Relaxed surfaces of Co5B16 (Pmma)

Miller indices refer to the conventional cell with roughly a = 19.1 Å, b = 2.9 Å, c = 5.5 Å. A slab's termination, or an adsorbate's site, needn't be the most stable one. Unless it was free, the lattice is the bulk crystal's, which may come from another functional.

A (100) slab (32 B and 10 Co atoms), relaxed in r2SCAN with the first 21 atoms held:
42
Lattice="2.9201 0 0 0 5.4258 0 0 0 32.0675" pbc="T T F"
B 1.46 1.588 11.576
Co 0 0 11.746
B 1.46 3.838 11.917
B 0 3.768 13.045
B 1.46 2.676 13.098
B 1.46 0.965 13.205
B 0 0.091 13.735
Co 0 2.325 14.662
B 0 4.28 14.813
Co 1.46 0.265 15.221
B 1.46 3.624 15.585
B 0 1.162 16.483
B 1.46 2.119 16.483
B 1.46 3.624 17.381
Co 1.46 0.265 17.744
B 0 4.28 18.153
Co 0 2.325 18.304
B 0 0.091 19.23
B 1.46 0.965 19.76
B 1.46 2.676 19.868
B 0 3.768 19.92
B 1.46 3.399 7.062
B 0 4.061 7.104
B 1.46 1.876 7.835
Co 1.46 5.186 8.226
B 0 1.172 8.582
Co 0 3.156 9.006
B 0 5.359 9.72
B 1.46 4.447 10.281
B 0 1.636 10.425
B 1.46 2.747 10.404
B 1.46 3.848 21.041
Co 0 0.002 21.246
B 1.46 1.559 21.377
B 0 1.653 22.499
B 1.46 2.74 22.534
B 1.46 4.452 22.665
B 0 5.33 23.261
Co 0 3.124 24.002
B 0 1.171 24.42
Co 1.46 5.259 24.621
B 1.46 1.99 24.763

A (100) slab (64 B and 20 Co atoms), relaxed in r2SCAN:
84
Lattice="2.9201 0 0 0 10.8515 0 0 0 32.9657" pbc="T T F"
B 1.46 3.407 7.097
B 0 4.089 7.15
B 1.46 1.885 7.857
Co 1.46 5.192 8.249
B 1.46 7.386 8.167
Co 1.46 10.663 8.316
B 0 6.569 8.54
B 0 1.182 8.593
Co 0 8.519 8.943
Co 0 3.161 9.04
B 0 5.35 9.74
B 0 10.749 9.684
B 1.46 4.438 10.3
B 1.46 9.861 10.274
B 0 1.626 10.434
B 1.46 2.738 10.448
B 1.46 8.148 10.407
B 0 7.06 10.454
B 1.46 1.532 11.592
B 1.46 6.991 11.595
Co 0 5.447 11.745
Co 0 10.839 11.708
B 1.46 3.849 11.934
B 1.46 9.252 11.909
B 0 3.764 13.04
B 0 9.194 13.035
B 1.46 2.666 13.089
B 1.46 8.098 13.102
B 1.46 0.96 13.221
B 1.46 6.39 13.22
B 0 0.082 13.726
B 0 5.512 13.742
Co 0 2.312 14.668
Co 0 7.742 14.662
B 0 4.268 14.811
B 0 9.696 14.806
Co 1.46 0.249 15.215
Co 1.46 5.679 15.229
B 1.46 3.614 15.585
B 1.46 9.042 15.584
B 0 1.155 16.48
B 1.46 2.111 16.482
B 0 6.581 16.486
B 1.46 7.537 16.484
B 1.46 3.617 17.382
B 1.46 9.04 17.38
Co 1.46 0.253 17.737
Co 1.46 5.675 17.75
B 0 4.271 18.159
B 0 9.694 18.155
Co 0 2.316 18.304
Co 0 7.738 18.298
B 0 0.086 19.224
B 0 5.508 19.24
B 1.46 0.965 19.746
B 1.46 6.386 19.745
B 1.46 2.672 19.864
B 0 3.768 19.931
B 1.46 8.091 19.876
B 0 9.19 19.926
B 1.46 9.274 21.032
B 1.46 3.827 21.057
Co 0 0.021 21.221
Co 0 5.414 21.257
B 1.46 1.565 21.371
B 1.46 6.957 21.374
B 0 1.634 22.511
B 0 7.052 22.532
B 1.46 8.164 22.518
B 1.46 2.722 22.558
B 1.46 4.435 22.691
B 1.46 9.863 22.666
B 0 10.775 23.226
B 0 5.323 23.281
Co 0 8.587 23.925
Co 0 3.094 24.023
B 0 1.144 24.425
B 0 6.608 24.373
Co 1.46 5.237 24.65
Co 1.46 10.618 24.717
B 1.46 1.96 24.799
B 1.46 7.31 25.109
B 0 9.515 25.816
B 1.46 8.832 25.869

A (201) slab (96 B and 30 Co atoms), relaxed in r2SCAN:
126
Lattice="2.9201 0 0 0 21.8333 0 0 0 31.7159" pbc="T T F"
Co 0 17.463 7.481
B 1.46 18.61 7.976
B 1.46 16.279 8.134
B 0 19.111 8.584
B 0 16.025 8.893
Co 1.46 8.156 9.369
B 1.46 2.773 9.565
B 1.46 15.401 9.568
B 1.46 6.064 9.678
B 1.46 4.414 9.825
Co 1.46 19.638 9.771
B 0 21.053 9.877
Co 0 1.352 10.002
B 0 7.037 10.08
B 0 3.434 10.307
B 0 18.331 10.399
B 0 8.657 10.579
B 1.46 21.621 10.552
B 1.46 9.685 10.763
B 1.46 14.612 10.996
Co 0 16.332 11.08
Co 0 5.385 11.208
B 1.46 18.031 11.232
B 1.46 1.184 11.557
B 1.46 11.058 11.739
B 0 2.176 11.757
Co 0 19.935 11.791
B 0 7.365 11.923
B 0 14.517 11.993
B 0 3.724 12.302
Co 0 9.443 12.401
B 0 11.609 12.413
B 1.46 21.438 12.387
B 1.46 6.332 12.456
Co 1.46 13.071 12.531
B 1.46 16.894 12.537
B 1.46 4.613 12.75
B 1.46 18.767 12.812
B 1.46 7.951 12.855
Co 1.46 2.503 13.173
B 0 15.967 13.179
B 0 21.102 13.357
B 0 14.169 13.596
B 0 19.298 13.798
Co 1.46 10.994 13.903
B 1.46 5.56 14.163
B 1.46 16.491 14.158
B 1.46 8.88 14.306
Co 1.46 0.318 14.399
B 1.46 18.361 14.42
B 0 1.858 14.556
Co 0 4.033 14.622
B 1.46 7.163 14.556
B 1.46 13.837 14.56
B 0 9.772 14.795
B 0 20.788 14.967
B 0 6.148 15.076
Co 0 15.29 15.233
B 0 11.322 15.321
B 1.46 2.329 15.393
B 1.46 12.31 15.508
B 1.46 17.231 15.722
Co 0 8.09 15.858
Co 0 19.007 15.858
B 1.46 20.783 15.994
B 1.46 3.87 16.207
B 1.46 13.851 16.323
B 0 4.858 16.394
Co 0 0.89 16.483
B 0 10.032 16.64
B 0 17.225 16.749
B 0 6.408 16.921
Co 0 12.147 17.094
B 1.46 2.343 17.156
B 1.46 9.017 17.16
B 0 14.322 17.16
Co 1.46 15.862 17.317
B 1.46 19.653 17.296
B 1.46 7.3 17.41
B 1.46 10.62 17.553
B 1.46 21.522 17.558
Co 1.46 5.187 17.812
B 0 18.715 17.918
B 0 2.011 18.12
B 0 16.911 18.359
B 0 0.214 18.537
Co 1.46 13.678 18.543
B 1.46 8.229 18.861
B 1.46 19.246 18.904
B 1.46 11.568 18.965
Co 1.46 3.11 19.185
B 1.46 21.12 19.179
B 0 4.571 19.303
Co 0 6.737 19.315
B 1.46 9.848 19.26
B 1.46 16.575 19.329
B 0 12.457 19.414
B 0 1.663 19.723
B 0 8.815 19.793
Co 0 18.078 19.925
B 1.46 5.122 19.977
B 0 14.004 19.959
B 1.46 14.996 20.159
Co 0 10.795 20.508
B 1.46 19.983 20.484
Co 0 21.681 20.636
B 1.46 1.568 20.719
B 1.46 6.495 20.953
B 0 7.523 21.137
B 1.46 16.393 21.164
B 0 19.683 21.317
B 0 12.746 21.409
B 0 9.143 21.636
Co 0 14.828 21.714
B 0 16.961 21.839
B 1.46 11.767 21.891
Co 1.46 18.376 21.945
B 1.46 10.116 22.038
B 1.46 0.779 22.148
B 1.46 13.407 22.151
Co 1.46 8.024 22.346
B 0 0.155 22.823
B 0 18.903 23.132
B 1.46 21.734 23.582
B 1.46 19.404 23.74
Co 0 20.55 24.235

A (011) slab (128 B and 40 Co atoms), relaxed in r2SCAN with the first 84 atoms held:
168
Lattice="6.1616 0 0 0 18.9457 0 0 0 27.4398" pbc="T T F"
Co 2.935 3.475 11.274
Co 2.935 5.998 11.274
Co 6.124 12.388 11.332
Co 6.124 16.03 11.332
B 0.551 1.299 11.649
B 3.551 1.459 11.606
B 3.551 8.014 11.606
B 0.551 8.174 11.649
B 1.001 3.066 11.891
B 1.001 6.406 11.891
B 4.1 9.644 11.901
B 0.987 14.209 11.883
B 4.1 18.775 11.901
B 4.288 13.311 12.002
B 4.288 15.107 12.002
B 4.568 4.736 12.153
Co 2.01 0 12.434
B 5.059 1.351 12.417
B 5.059 8.122 12.417
Co 2.01 9.473 12.434
B 1.93 11.462 12.391
B 1.93 16.957 12.391
B 2.091 1.989 12.478
B 2.091 7.484 12.478
B 5.123 10.824 12.452
B 5.123 17.595 12.452
B 5.614 14.209 12.716
B 5.894 3.838 12.866
B 5.894 5.635 12.866
B 6.081 0.171 12.967
B 3.034 4.736 12.985
B 6.081 9.302 12.967
B 3.019 12.539 12.977
B 3.019 15.879 12.977
B 3.47 10.772 13.22
B 3.47 17.647 13.22
B 0.469 10.932 13.263
B 0.469 17.487 13.263
Co 4.057 2.915 13.536
Co 4.057 6.557 13.536
Co 1.085 12.948 13.595
Co 1.085 15.471 13.595
Co 1.551 3.475 13.845
Co 1.551 5.998 13.845
Co 4.741 12.388 13.904
Co 4.741 16.03 13.904
B 5.328 1.299 14.22
B 2.168 1.459 14.177
B 2.168 8.014 14.177
B 5.328 8.174 14.22
B 5.779 3.066 14.463
B 5.779 6.406 14.463
B 2.717 9.644 14.473
B 5.764 14.209 14.455
B 2.717 18.775 14.473
B 2.904 13.311 14.574
B 2.904 15.107 14.574
B 3.184 4.736 14.724
Co 0.626 0 15.006
B 3.675 1.351 14.988
B 0.707 1.989 15.049
B 0.707 7.484 15.049
B 3.675 8.122 14.988
Co 0.626 9.473 15.006
B 3.739 10.824 15.023
B 0.546 11.462 14.962
B 0.546 16.957 14.962
B 3.739 17.595 15.023
B 4.23 14.209 15.287
B 4.51 3.838 15.438
B 4.51 5.635 15.438
B 4.698 0.171 15.539
B 4.698 9.302 15.539
B 1.635 12.539 15.548
B 1.635 15.879 15.548
B 1.65 4.736 15.556
B 2.086 10.772 15.791
B 5.246 10.932 15.834
B 5.246 17.487 15.834
B 2.086 17.647 15.791
Co 2.673 2.915 16.107
Co 2.673 6.557 16.107
Co 5.863 12.948 16.166
Co 5.863 15.471 16.166
B 1.156 4.736 7.437
B 2.515 3.862 7.846
B 5.705 4.736 7.841
B 2.515 5.611 7.846
Co 0.611 3.027 8.516
Co 0.611 6.446 8.516
Co 4.272 3.495 8.73
Co 4.272 5.978 8.73
B 4.922 1.497 9.075
B 4.922 7.976 9.075
B 1.896 1.373 9.278
B 2.373 3.026 9.313
B 2.373 6.446 9.313
B 1.896 8.1 9.278
B 5.423 9.588 9.426
B 5.423 18.83 9.426
B 5.932 4.736 9.643
B 0.248 1.38 9.811
B 0.248 8.093 9.811
B 3.46 1.951 9.86
B 3.46 7.522 9.86
B 0.222 10.811 9.927
B 0.222 17.608 9.927
Co 3.309 9.482 10.013
B 3.279 11.48 9.984
B 3.279 16.939 9.984
Co 3.309 18.936 10.013
B 1.24 0.108 10.307
B 1.099 3.848 10.344
B 1.099 5.625 10.344
B 1.24 9.364 10.307
B 4.37 4.736 10.391
B 4.354 12.538 10.492
B 4.354 15.881 10.492
B 4.802 10.799 10.601
B 1.766 11.014 10.576
B 1.766 17.405 10.576
B 4.802 17.62 10.601
Co 5.436 2.888 10.985
Co 5.436 6.585 10.985
Co 2.47 12.949 11.105
Co 2.47 15.47 11.105
Co 0.166 3.476 16.335
Co 0.166 5.997 16.335
Co 3.362 12.36 16.455
Co 3.362 16.058 16.455
B 3.996 1.326 16.839
B 3.996 8.147 16.839
B 0.87 1.541 16.863
B 4.444 3.065 16.948
B 4.444 6.408 16.948
B 0.87 7.932 16.863
B 4.428 14.209 17.049
B 1.396 9.581 17.133
B 1.537 13.32 17.096
B 1.537 15.098 17.096
B 1.396 18.837 17.133
Co 5.489 0.009 17.427
Co 5.489 9.464 17.427
B 2.415 1.338 17.513
B 5.519 2.007 17.455
B 5.519 7.466 17.455
B 2.415 8.135 17.513
B 2.388 10.853 17.629
B 5.338 11.424 17.58
B 5.338 16.995 17.58
B 2.388 17.565 17.629
B 2.866 14.209 17.797
B 3.375 0.115 18.014
B 3.375 9.358 18.014
B 0.263 12.499 18.127
B 0.263 15.919 18.127
B 0.74 10.846 18.162
B 0.74 17.573 18.162
B 3.876 10.97 18.364
B 3.876 17.449 18.364
Co 4.525 12.968 18.71
Co 4.525 15.45 18.71
Co 2.026 12.499 18.923
Co 2.026 15.919 18.923
B 0.121 13.335 19.594
B 3.093 14.209 19.599
B 0.121 15.084 19.594
B 1.48 14.209 20.003

A (001) slab (64 B and 20 Co atoms), relaxed in r2SCAN:
84
Lattice="2.9201 0 0 0 18.9457 0 0 0 26.0598" pbc="T T F"
B 1.46 14.209 7.242
Co 0 12.486 7.368
Co 0 15.933 7.368
B 1.46 11.032 7.635
B 1.46 17.387 7.635
B 1.46 9.708 8.649
B 0 10.763 8.57
B 1.46 13.325 8.646
B 1.46 15.094 8.646
B 0 17.656 8.57
B 1.46 18.71 8.649
B 0 12.544 9.272
B 0 15.874 9.272
B 1.46 1.265 9.363
B 1.46 8.208 9.363
B 0 4.736 9.556
Co 1.46 3.454 9.94
Co 1.46 6.018 9.94
B 0 1.925 10.154
B 0 7.548 10.154
Co 0 9.518 10.318
Co 0 18.901 10.318
B 0 11.493 10.53
B 0 16.926 10.53
Co 1.46 12.962 10.676
Co 1.46 15.456 10.676
B 1.46 10.946 11.328
B 1.46 17.473 11.328
B 0 3.053 11.369
B 0 6.42 11.369
B 0 14.209 11.558
B 1.46 0.157 11.874
B 0 1.29 11.925
B 0 8.183 11.925
B 1.46 9.315 11.874
B 1.46 3.819 12.042
B 1.46 5.654 12.042
B 1.46 14.209 12.527
Co 0 12.378 12.714
Co 0 16.041 12.714
B 1.46 1.345 13.026
B 1.46 8.128 13.026
B 1.46 10.818 13.034
B 1.46 17.601 13.034
Co 0 2.905 13.346
Co 0 6.568 13.346
B 1.46 4.736 13.533
B 1.46 13.292 14.017
B 1.46 15.127 14.017
B 0 10.762 14.135
B 0 17.656 14.135
B 1.46 9.63 14.186
B 1.46 18.788 14.186
B 0 4.736 14.502
B 1.46 1.473 14.732
B 1.46 8 14.732
B 0 12.526 14.691
B 0 15.893 14.691
Co 1.46 3.489 15.384
Co 1.46 5.984 15.384
B 0 2.02 15.53
B 0 7.453 15.53
Co 0 0.045 15.742
Co 0 9.428 15.742
B 0 11.398 15.905
B 0 17.02 15.905
Co 1.46 12.927 16.12
Co 1.46 15.491 16.12
B 0 14.209 16.504
B 1.46 10.738 16.697
B 1.46 17.681 16.697
B 0 3.071 16.788
B 0 6.402 16.788
B 1.46 0.235 17.411
B 1.46 3.852 17.413
B 1.46 5.621 17.413
B 1.46 9.237 17.411
B 0 1.29 17.49
B 0 8.183 17.49
B 1.46 1.559 18.425
B 1.46 7.914 18.425
Co 0 3.013 18.692
Co 0 6.46 18.692
B 1.46 4.736 18.818
